Relaxed structures from a DFT study of interstitial H near the interface of orthorhombic Hf0.5Zr0.5O2(100) on amorphous SiO2

They can include metastable forms and reference structures, such as a clean host or a free molecule. Learned potentials proposed many of the starting structures, and made any amorphous part.

A periodic cell (HHf25O174Si37Zr25, charge +1), relaxed in r2SCAN:
262
Lattice="11.3069 0 0 0.0483 11.343 0 0 0 25.8547" pbc="T T T"
O 9.668 8.007 -0.002
O 11.169 10.289 0.031
O 6.72 1.073 0.165
O 2.856 6.018 0.167
O 4.928 7.661 0.219
O 7.246 8.848 0.246
O 9.291 1.891 0.278
O 0.316 6.786 0.311
O 4.857 4.116 0.414
O 2.43 10.926 0.361
Zr 2.412 1.858 0.926
Zr 9.091 4.136 0.92
Hf 1.073 4.975 0.899
Hf 3.534 9.296 1.031
Zr 11.283 8.617 1.176
Zr 4.635 5.852 1.283
Zr 6.823 10.695 1.264
Hf 10.455 0.619 1.424
Hf 5.908 2.783 1.359
Hf 8.221 7.413 1.39
O 8.788 10.747 1.741
O 4.241 1.598 1.768
O 10.9 3.697 1.799
O 6.587 6.201 1.851
O 1.847 8.446 1.877
O 7.69 3.333 2.429
O 2.027 3.433 2.409
O 5.311 10.101 2.406
O 0.925 1.104 2.46
O 8.894 5.625 2.569
O 9.905 7.941 2.554
O 3.235 5.599 2.686
O 4.152 7.936 2.65
O 11.03 10.245 2.684
O 6.475 1.037 2.755
O 0.705 6.125 2.932
O 5.298 4.015 3.02
O 7.474 8.688 2.963
O 2.992 10.726 3.019
O 9.774 1.631 3.105
Zr 4.571 0.514 3.581
Zr 0.254 2.884 3.569
Zr 7.061 5.134 3.637
Zr 2.418 7.336 3.611
Zr 9.261 9.709 3.715
Hf 7.952 1.825 4.011
Hf 3.44 4.085 4.019
Hf 10.307 6.316 3.999
Hf 5.633 8.608 3.958
Hf 1.247 10.888 3.979
O 3.459 1.982 4.467
O 10.315 4.246 4.497
O 5.822 6.546 4.464
O 1.239 8.807 4.5
O 8.08 11.119 4.531
O 0.48 1.312 5.032
O 5.045 10.367 5.042
O 7.307 3.576 5.074
O 2.765 5.822 5.139
O 9.57 8.107 5.055
O 1.64 3.597 5.184
O 8.475 5.843 5.21
O 3.94 8.096 5.26
O 10.705 10.401 5.276
O 6.141 1.316 5.379
O 4.692 4.252 5.721
O 0.18 6.525 5.716
O 6.955 8.822 5.676
O 2.455 11.104 5.729
O 9.149 2.024 5.771
Zr 2.148 1.853 6.233
Zr 9.149 4.107 6.291
Zr 4.583 6.359 6.283
Zr 0.07 8.646 6.275
Zr 6.864 10.877 6.292
H 4.516 1.098 6.361
Hf 10.327 0.632 6.632
Hf 8.131 7.428 6.588
Hf 3.634 9.682 6.623
Hf 5.969 2.969 6.663
Hf 1.381 5.164 6.661
O 4.151 1.652 7.074
O 6.444 6.202 7.103
O 1.927 8.557 7.134
O 10.986 3.962 7.156
O 8.671 10.838 7.191
O 0.796 1.13 7.607
O 9.897 7.96 7.646
O 7.678 3.46 7.742
O 3.164 5.661 7.715
O 5.405 10.259 7.675
O 8.803 5.704 7.839
O 11.031 10.22 7.842
O 2.045 3.36 7.892
O 4.293 7.989 7.86
O 6.508 1.207 7.999
O 0.766 6.261 8.349
O 7.515 8.555 8.322
O 9.766 1.756 8.444
O 5.242 3.916 8.407
O 3.074 10.819 8.394
Zr 6.97 5.23 8.935
Zr 2.522 7.445 8.9
Zr 9.219 9.736 8.915
Zr 0.189 2.891 8.965
Zr 4.786 0.609 9.054
Hf 10.225 6.431 9.19
Hf 1.224 10.827 9.157
Hf 5.715 8.695 9.3
Hf 7.939 1.931 9.38
Hf 3.433 4.063 9.357
O 5.7 6.606 9.679
O 1.212 8.775 9.655
O 10.31 4.357 9.817
O 3.526 1.97 9.932
O 8.271 11.279 9.973
O 0.635 1.22 10.121
O 9.619 8.16 10.242
O 2.732 5.841 10.275
O 5.162 10.446 10.302
O 7.304 3.706 10.428
O 8.42 5.985 10.406
O 10.718 10.391 10.383
O 3.905 8.207 10.542
O 1.617 3.558 10.608
O 6.184 1.446 10.668
O 7.049 8.956 10.934
O 11.319 6.554 11.029
O 4.664 4.295 11.052
O 2.278 10.853 11.131
O 9.171 2.212 11.17
Zr 2.2 1.567 11.519
Zr 9.055 4.289 11.517
Zr 4.463 6.411 11.469
Zr 0.155 8.676 11.471
Hf 10.04 0.43 11.697
Zr 6.78 10.956 11.732
Hf 1.248 5.282 11.873
Hf 8.261 7.571 11.851
Hf 5.916 3.056 12.152
O 6.399 6.403 12.16
O 1.859 8.234 12.287
Hf 3.381 9.522 12.327
O 10.888 4 12.517
O 0.311 1.496 12.627
O 8.507 11.12 12.613
O 3.523 1.026 12.948
O 3.025 5.824 12.858
O 9.906 8.21 12.896
O 8.797 5.829 13.007
O 11.009 10.348 12.967
O 5.191 10.405 13.119
O 6.127 1.284 13.182
O 7.465 3.836 13.246
O 4.632 7.778 13.185
O 1.917 3.305 13.268
Si 0.306 2.89 13.429
O 7.303 8.332 13.521
O 4.554 3.454 13.602
Si 6.124 7.276 13.576
Si 4.82 0.524 13.809
O 0.809 5.878 13.786
Si 10.355 9.301 14.042
Si 7.829 5.181 14.168
O 2.712 9.889 14.171
Si 2.286 6.143 14.347
Si 3.176 3.53 14.405
O 6.508 6.064 14.624
O 0.327 8.722 14.825
O 11.055 2.699 14.88
O 9.219 9.618 15.144
O 2.89 4.902 15.2
O 2.564 7.468 15.199
Si 1.894 8.95 15.19
O 4.758 0.679 15.429
O 2.858 2.354 15.473
O 8.707 4.991 15.501
O 0.365 0.291 15.974
Si 11.067 1.766 16.204
Si 4.092 1.839 16.385
O 9.531 7.36 16.448
O 5.041 3.164 16.547
O 9.509 1.578 16.588
Si 9.227 8.949 16.641
Si 9.422 5.775 16.742
O 1.81 9.566 16.701
O 10.815 5.01 17.06
Si 0.565 10.5 17.152
O 0.549 2.624 17.322
O 7.489 3.077 17.307
O 7.802 9.148 17.435
O 10.473 9.682 17.399
Si 8.689 2.166 17.848
Si 6.034 3.584 17.758
O 3.657 1.401 17.886
Si 11.084 3.803 18.126
O 8.639 5.578 18.124
O 6.098 5.159 18.16
O 0.878 11.331 18.505
O 8.062 0.933 18.668
O 9.727 3.089 18.698
Si 7.082 8.915 18.903
Si 7.339 5.811 19.019
O 5.561 2.739 19.052
O 5.465 9.06 19.177
O 0.663 4.316 19.346
O 7.315 7.383 19.314
Si 4.247 1.847 19.35
O 1.261 6.901 19.682
O 7.791 9.96 19.914
Si 8.44 0.068 19.974
Si 0.311 10.951 19.972
O 4.7 0.529 20.141
O 0.538 9.373 20.085
O 10.066 11.263 20.077
O 3.289 2.665 20.39
O 7.478 5.057 20.435
Si 1.152 5.436 20.368
O 3.078 8.732 20.389
Si 1.545 8.235 20.564
Si 4.684 8.79 20.595
O 2.622 5.109 20.923
O 0.989 0.445 21.128
O 5.076 4.378 21.186
O 7.975 0.896 21.257
O 5.176 7.434 21.341
Si 3.567 3.918 21.415
Si 4.682 0.151 21.72
Si 6.576 4.616 21.698
O 0.171 5.524 21.661
O 5.058 9.924 21.697
O 1.096 7.933 22.099
O 7.195 3.254 22.281
O 3.257 0.409 22.38
Si 7.225 1.657 22.428
Si 1.686 0.654 22.55
O 5.739 1.04 22.558
O 6.486 5.767 22.841
Si 0.448 6.624 22.822
Si 5.452 7.016 22.884
O 3.383 3.68 23.017
O 1.394 2.136 23.137
O 4.075 6.677 23.654
O 10.393 6.799 23.671
O 6.158 8.218 23.739
O 1.207 10.929 23.665
O 8.081 1.391 23.785
O 1.592 6.194 23.871
Si 2.508 2.858 24.105
Si 2.809 6.941 24.656
O 3.307 1.747 24.954
O 2.635 8.472 25.155
Si 5.867 8.684 25.238
Si 1.122 11.113 25.249
Si 7.913 1.906 25.277
Si 10.17 6.463 25.252
O 1.858 3.595 25.455
O 10.66 4.807 25.495
O 7.418 3.41 25.638
O 5.194 10.11 25.626
O 0.581 1.24 25.78
O 8.62 5.918 25.802

A periodic cell (HHf25O174Si37Zr25, charge -1), relaxed in r2SCAN:
262
Lattice="11.3069 0 0 0.0483 11.343 0 0 0 25.8547" pbc="T T T"
O 9.652 7.984 0.019
O 11.192 10.248 0.026
O 6.736 1.03 0.141
O 2.841 5.989 0.209
O 4.916 7.611 0.241
O 7.237 8.808 0.248
O 9.304 1.869 0.272
O 0.305 6.766 0.308
O 4.859 4.1 0.377
O 2.446 10.911 0.367
Zr 2.414 1.858 0.94
Hf 1.038 4.935 0.897
Zr 9.049 4.135 0.955
Hf 3.544 9.3 1.084
Zr 11.276 8.586 1.198
Hf 5.895 2.76 1.341
Zr 4.62 5.791 1.337
Zr 6.841 10.664 1.27
Hf 10.465 0.594 1.42
Hf 8.197 7.379 1.432
O 4.246 1.565 1.742
O 8.81 10.727 1.717
O 10.86 3.715 1.802
O 6.555 6.184 1.888
O 1.847 8.428 1.881
O 2.009 3.442 2.33
O 0.942 1.093 2.444
O 7.666 3.303 2.402
O 5.295 10.101 2.384
O 8.842 5.614 2.597
O 9.891 7.919 2.566
O 6.483 1.005 2.732
O 4.142 7.941 2.676
O 11.046 10.23 2.687
O 3.255 5.582 2.783
O 0.694 6.128 2.925
O 7.471 8.738 2.933
O 5.264 3.993 2.964
O 3.007 10.718 3.012
O 9.786 1.598 3.08
Zr 4.592 0.515 3.6
Zr 0.247 2.863 3.565
Zr 2.41 7.316 3.622
Zr 6.958 5.097 3.733
Zr 9.279 9.699 3.725
Hf 7.969 1.807 3.995
Hf 10.292 6.272 4.011
Hf 5.648 8.646 3.958
Hf 1.268 10.9 3.996
Hf 3.449 4.073 4.165
O 3.46 2.001 4.402
O 10.245 4.228 4.469
O 5.888 6.666 4.468
O 1.258 8.808 4.505
O 8.098 11.105 4.516
O 0.522 1.294 5.028
O 7.39 3.514 5.034
O 5.082 10.379 5.03
O 1.461 3.645 5.055
O 9.585 8.088 5.051
O 2.804 5.834 5.208
O 6.181 1.327 5.321
O 8.448 5.839 5.253
O 3.955 8.13 5.272
O 10.726 10.384 5.273
O 5.093 4.471 5.514
O 0.209 6.504 5.702
O 6.993 8.86 5.676
O 2.507 11.118 5.701
O 9.194 1.991 5.755
H 3.288 3.579 6.157
Zr 2.321 1.925 6.254
Zr 9.129 4.075 6.28
Zr 4.619 6.425 6.286
Zr 0.099 8.617 6.263
Zr 6.874 10.927 6.29
Hf 10.413 0.643 6.603
Hf 5.855 2.906 6.648
Hf 8.138 7.454 6.587
Hf 3.657 9.732 6.614
Hf 1.42 5.108 6.659
O 1.947 8.575 7.127
O 4.178 1.691 7.189
O 10.962 3.971 7.159
O 6.456 6.315 7.152
O 8.706 10.848 7.171
O 0.854 1.159 7.616
O 9.906 7.972 7.644
O 7.612 3.456 7.706
O 3.202 5.669 7.728
O 5.426 10.257 7.661
O 11.066 10.228 7.828
O 8.8 5.702 7.858
O 4.295 8.016 7.88
O 6.562 1.174 7.981
O 1.954 3.422 8.001
O 0.775 6.285 8.326
O 7.536 8.602 8.345
O 9.768 1.767 8.428
O 5.229 3.976 8.387
O 3.083 10.811 8.401
Zr 6.961 5.252 8.907
Zr 2.521 7.457 8.876
Zr 9.239 9.769 8.881
Zr 4.759 0.667 8.957
Zr 0.162 2.9 8.969
Hf 1.231 10.863 9.139
Hf 10.231 6.451 9.173
Hf 7.94 1.952 9.347
Hf 5.72 8.736 9.289
Hf 3.427 4.08 9.352
O 5.708 6.635 9.7
O 1.223 8.793 9.652
O 10.319 4.392 9.832
O 3.537 1.994 9.994
O 8.297 11.304 9.983
O 0.634 1.236 10.136
O 9.623 8.183 10.239
O 2.732 5.858 10.279
O 5.177 10.486 10.265
O 7.311 3.732 10.415
O 8.421 6.011 10.41
O 10.728 10.411 10.369
O 6.2 1.488 10.64
O 3.906 8.236 10.564
O 1.612 3.573 10.664
O 11.329 6.577 11.021
O 7.035 8.975 10.963
O 4.674 4.324 11.051
O 2.272 10.863 11.136
O 9.183 2.24 11.151
Zr 0.157 8.699 11.445
Zr 2.193 1.586 11.522
Zr 9.056 4.313 11.5
Zr 4.473 6.438 11.459
Hf 10.014 0.445 11.674
Zr 6.765 10.991 11.685
Hf 8.258 7.591 11.839
Hf 1.247 5.298 11.863
Hf 5.919 3.075 12.109
O 6.408 6.403 12.171
O 1.849 8.258 12.306
Hf 3.374 9.54 12.303
O 10.874 4.025 12.536
O 0.279 1.509 12.636
O 8.489 11.145 12.61
O 3.024 5.833 12.854
O 9.911 8.214 12.891
O 3.488 1.018 12.979
O 8.8 5.84 13.012
O 10.997 10.364 12.959
O 5.187 10.413 13.1
O 6.105 1.299 13.151
O 7.462 3.838 13.241
O 4.638 7.774 13.203
O 1.906 3.304 13.288
Si 0.292 2.903 13.427
O 7.317 8.319 13.549
O 4.549 3.448 13.591
Si 6.131 7.273 13.582
Si 4.812 0.529 13.787
O 0.81 5.882 13.797
Si 10.355 9.31 14.024
Si 7.828 5.182 14.154
O 2.726 9.893 14.181
Si 2.291 6.146 14.339
Si 3.176 3.533 14.395
O 6.51 6.056 14.636
O 0.322 8.748 14.834
O 11.064 2.716 14.893
O 9.22 9.615 15.142
O 2.902 4.907 15.196
O 2.555 7.466 15.209
Si 1.898 8.953 15.179
O 4.777 0.685 15.417
O 2.865 2.366 15.485
O 8.707 4.984 15.497
O 0.373 0.293 15.976
Si 11.079 1.769 16.199
Si 4.106 1.837 16.37
O 5.054 3.163 16.55
O 9.538 7.351 16.457
O 9.522 1.573 16.588
Si 9.229 8.941 16.63
Si 9.422 5.764 16.734
O 1.81 9.56 16.704
O 10.814 4.999 17.067
Si 0.564 10.492 17.145
O 0.553 2.616 17.336
O 7.502 3.067 17.311
O 7.802 9.129 17.435
O 10.466 9.681 17.399
Si 8.699 2.153 17.847
Si 6.046 3.574 17.758
O 3.683 1.386 17.875
Si 11.083 3.794 18.134
O 8.643 5.566 18.122
O 6.105 5.147 18.17
O 0.868 11.321 18.506
O 8.078 0.912 18.659
O 9.728 3.075 18.707
Si 7.082 8.895 18.901
Si 7.35 5.796 19.026
O 5.582 2.721 19.05
O 5.464 9.02 19.183
Si 4.266 1.827 19.341
O 7.33 7.367 19.324
O 0.648 4.307 19.364
O 1.262 6.882 19.695
O 7.781 9.948 19.91
Si 8.441 0.051 19.973
Si 0.312 10.927 19.972
O 4.723 0.511 20.134
O 0.545 9.348 20.068
O 10.063 11.229 20.09
O 3.301 2.645 20.372
O 7.487 5.043 20.441
Si 1.153 5.42 20.388
O 3.079 8.71 20.404
Si 1.544 8.216 20.577
Si 4.686 8.759 20.61
O 2.633 5.085 20.907
O 0.99 0.409 21.131
O 7.97 0.886 21.246
O 5.082 4.357 21.175
Si 3.573 3.893 21.409
O 5.167 7.406 21.363
Si 4.693 0.132 21.715
Si 6.577 4.598 21.701
O 0.186 5.509 21.686
O 5.075 9.906 21.69
O 1.08 7.925 22.105
O 7.198 3.233 22.271
O 3.262 0.384 22.354
Si 7.234 1.638 22.436
Si 1.693 0.628 22.555
O 5.747 1.02 22.556
O 6.483 5.741 22.844
Si 0.45 6.615 22.854
Si 5.437 6.983 22.913
O 3.382 3.652 23
O 1.396 2.119 23.107
O 4.067 6.627 23.675
O 10.385 6.793 23.681
O 1.228 10.905 23.669
O 8.101 1.372 23.776
O 6.139 8.188 23.756
O 1.601 6.19 23.886
Si 2.499 2.839 24.1
Si 2.816 6.92 24.706
O 3.3 1.73 24.935
O 2.647 8.456 25.166
Si 7.929 1.879 25.281
Si 10.149 6.447 25.27
Si 5.848 8.64 25.268
Si 1.142 11.084 25.261
O 1.833 3.588 25.416
O 10.626 4.794 25.483
O 7.417 3.381 25.612
O 5.184 10.072 25.629
O 0.589 1.214 25.766
O 8.59 5.907 25.812

A periodic cell (HHf25O174Si37Zr25, charge -1), relaxed in r2SCAN:
262
Lattice="11.3069 0 0 0.0483 11.343 0 0 0 25.8547" pbc="T T T"
O 11.156 10.264 0
O 6.711 1.067 0.213
O 2.875 5.997 0.152
O 4.935 7.637 0.22
O 9.284 1.899 0.266
O 0.338 6.781 0.291
O 7.254 8.855 0.256
O 2.412 10.914 0.349
O 4.845 4.084 0.41
Zr 2.358 1.862 0.934
Zr 9.098 4.119 0.954
Hf 1.089 5.001 0.973
Hf 3.528 9.297 1.077
Zr 11.288 8.609 1.175
Zr 4.646 5.82 1.303
Zr 6.812 10.688 1.332
Hf 10.426 0.613 1.416
Hf 5.885 2.768 1.407
Hf 8.22 7.404 1.393
O 8.783 10.75 1.74
O 4.167 1.599 1.821
O 10.925 3.681 1.813
O 6.604 6.198 1.83
O 1.852 8.36 1.832
O 0.884 1.086 2.399
O 7.677 3.308 2.417
O 5.284 10.102 2.437
O 2.05 3.381 2.472
O 9.909 7.919 2.546
O 8.898 5.605 2.581
O 3.183 5.583 2.652
O 4.174 7.904 2.656
O 11.047 10.235 2.659
O 6.391 1.042 2.817
O 0.69 6.102 2.914
O 7.471 8.705 2.939
O 2.958 10.53 2.934
O 5.292 4.117 2.966
O 9.772 1.618 3.09
Zr 4.383 0.488 3.604
Zr 0.264 2.844 3.608
Zr 2.427 7.34 3.611
Zr 7.065 5.134 3.655
Zr 9.299 9.693 3.721
Hf 7.928 1.786 4.038
Hf 10.314 6.291 4.02
Hf 5.649 8.629 3.971
Hf 1.255 10.932 3.97
H 2.453 1.144 4.067
Hf 3.487 4.127 4.063
O 10.361 4.241 4.506
O 5.849 6.58 4.454
O 1.226 8.776 4.472
O 8.116 11.059 4.514
O 4.132 2.219 4.778
O 7.281 3.561 5.015
O 0.41 1.3 5.07
O 2.75 5.832 5.128
O 9.573 8.089 5.056
O 5.054 10.402 5.06
O 1.762 3.498 5.187
O 8.482 5.822 5.226
O 3.945 8.12 5.255
O 10.736 10.382 5.264
O 6.439 1.268 5.507
O 4.761 4.427 5.741
O 0.192 6.514 5.716
O 6.955 8.796 5.675
O 9.19 2.028 5.753
O 2.429 10.994 5.764
Zr 2.352 1.717 6.153
Zr 9.088 4.052 6.298
Zr 4.596 6.409 6.299
Zr 0.104 8.631 6.255
Zr 6.895 10.85 6.344
Hf 10.394 0.653 6.619
Hf 5.734 2.841 6.583
Hf 8.142 7.423 6.595
Hf 1.378 5.121 6.663
Hf 3.682 9.673 6.652
O 10.96 3.97 7.145
O 6.449 6.282 7.127
O 1.947 8.522 7.125
O 8.72 10.848 7.194
O 4.096 1.688 7.268
O 0.882 1.139 7.6
O 9.911 7.954 7.647
O 7.58 3.419 7.681
O 3.155 5.68 7.698
O 5.426 10.222 7.713
O 8.787 5.678 7.848
O 11.068 10.22 7.825
O 2.003 3.427 7.945
O 4.296 7.99 7.887
O 6.51 1.136 8.077
O 0.761 6.25 8.342
O 7.535 8.597 8.329
O 9.778 1.774 8.424
O 5.223 3.947 8.413
O 3.084 10.765 8.42
Zr 0.207 2.895 8.939
Zr 6.935 5.2 8.889
Zr 2.511 7.432 8.887
Zr 9.251 9.745 8.895
Zr 4.748 0.633 9.021
Hf 1.23 10.846 9.143
Hf 10.217 6.426 9.178
Hf 7.928 1.934 9.34
Hf 3.427 4.044 9.347
Hf 5.723 8.713 9.316
O 1.214 8.773 9.65
O 5.709 6.612 9.69
O 10.322 4.364 9.822
O 3.539 1.983 10.033
O 8.324 11.29 10.004
O 0.634 1.225 10.122
O 9.621 8.162 10.244
O 2.736 5.826 10.27
O 5.146 10.449 10.331
O 7.303 3.704 10.408
O 8.416 5.986 10.401
O 10.736 10.391 10.369
O 1.601 3.553 10.647
O 3.9 8.203 10.559
O 6.202 1.454 10.693
O 11.329 6.562 11.019
O 7.05 8.963 10.957
O 4.676 4.306 11.068
O 2.267 10.85 11.138
O 9.167 2.225 11.163
Zr 2.178 1.564 11.536
Zr 9.052 4.289 11.487
Zr 4.474 6.405 11.457
Zr 0.163 8.684 11.452
Hf 9.995 0.43 11.663
Zr 6.762 10.972 11.729
Hf 8.264 7.567 11.836
Hf 1.242 5.278 11.857
Hf 5.913 3.051 12.128
O 6.41 6.398 12.165
O 1.857 8.253 12.304
Hf 3.391 9.528 12.293
O 10.869 4.016 12.528
O 0.264 1.499 12.629
O 8.489 11.136 12.636
O 3.015 5.824 12.849
O 9.91 8.204 12.894
O 10.996 10.354 12.949
O 3.483 1.004 12.99
O 8.8 5.825 13.005
O 5.187 10.401 13.137
O 6.098 1.288 13.197
O 7.456 3.829 13.245
O 4.637 7.763 13.193
O 1.892 3.293 13.288
Si 0.276 2.891 13.423
O 7.315 8.317 13.538
O 4.537 3.44 13.601
Si 6.131 7.268 13.575
Si 4.798 0.518 13.817
O 0.8 5.881 13.785
Si 10.352 9.309 14.02
Si 7.827 5.174 14.15
O 2.728 9.888 14.169
Si 2.279 6.147 14.331
Si 3.161 3.532 14.397
O 6.51 6.053 14.629
O 0.319 8.75 14.832
O 11.032 2.708 14.884
O 9.22 9.626 15.137
O 2.885 4.908 15.193
O 2.547 7.466 15.202
Si 1.896 8.956 15.171
O 4.748 0.68 15.447
O 2.851 2.373 15.494
O 8.705 4.987 15.495
O 0.361 0.301 15.971
Si 11.065 1.775 16.2
Si 4.089 1.85 16.386
O 9.526 7.363 16.452
O 9.514 1.579 16.618
O 5.054 3.165 16.556
Si 9.23 8.956 16.626
Si 9.417 5.776 16.728
O 1.812 9.573 16.694
O 10.815 5.021 17.061
Si 0.565 10.502 17.139
O 0.551 2.633 17.32
O 7.501 3.086 17.337
O 7.806 9.16 17.432
O 10.472 9.686 17.398
Si 6.038 3.588 17.768
O 3.65 1.427 17.894
Si 8.703 2.179 17.875
Si 11.098 3.817 18.123
O 8.637 5.577 18.116
O 6.096 5.164 18.169
O 0.871 11.342 18.494
O 8.075 0.955 18.708
O 9.746 3.106 18.715
Si 7.091 8.922 18.898
Si 7.345 5.816 19.017
O 5.564 2.747 19.065
O 5.476 9.062 19.183
O 0.692 4.334 19.332
O 7.329 7.389 19.305
Si 4.244 1.859 19.357
O 1.291 6.912 19.686
O 7.8 9.962 19.914
Si 8.452 0.067 19.999
Si 0.328 10.964 19.969
O 4.688 0.526 20.128
O 0.578 9.389 20.077
O 10.077 11.249 20.092
O 3.301 2.672 20.412
O 7.484 5.068 20.435
Si 1.179 5.444 20.369
O 3.101 8.73 20.425
Si 1.562 8.242 20.581
Si 4.709 8.796 20.615
O 2.65 5.115 20.92
O 0.998 0.472 21.118
O 5.094 4.373 21.218
O 7.988 0.872 21.296
Si 3.58 3.924 21.445
O 5.219 7.447 21.355
Si 4.679 0.165 21.713
Si 6.597 4.625 21.711
O 0.19 5.524 21.652
O 5.091 9.945 21.698
O 1.07 7.941 22.098
O 7.237 3.26 22.268
O 3.252 0.398 22.369
Si 7.226 1.665 22.445
O 5.721 1.089 22.528
Si 1.685 0.668 22.555
O 6.52 5.78 22.846
Si 0.458 6.616 22.832
Si 5.475 7.026 22.907
O 3.381 3.691 23.039
O 1.404 2.155 23.13
O 4.093 6.663 23.641
O 1.197 10.933 23.647
O 10.399 6.761 23.673
O 8.037 1.381 23.815
O 1.626 6.194 23.844
O 6.161 8.235 23.758
Si 2.505 2.866 24.135
Si 2.83 6.938 24.663
O 3.294 1.735 24.956
O 2.654 8.471 25.132
Si 1.109 11.099 25.241
Si 7.884 1.91 25.311
Si 10.183 6.436 25.268
Si 5.865 8.684 25.271
O 1.853 3.594 25.484
O 10.678 4.796 25.528
O 0.558 1.229 25.742
O 7.397 3.412 25.65
O 5.188 10.105 25.663
O 8.631 5.896 25.808
O 9.676 7.984 25.847
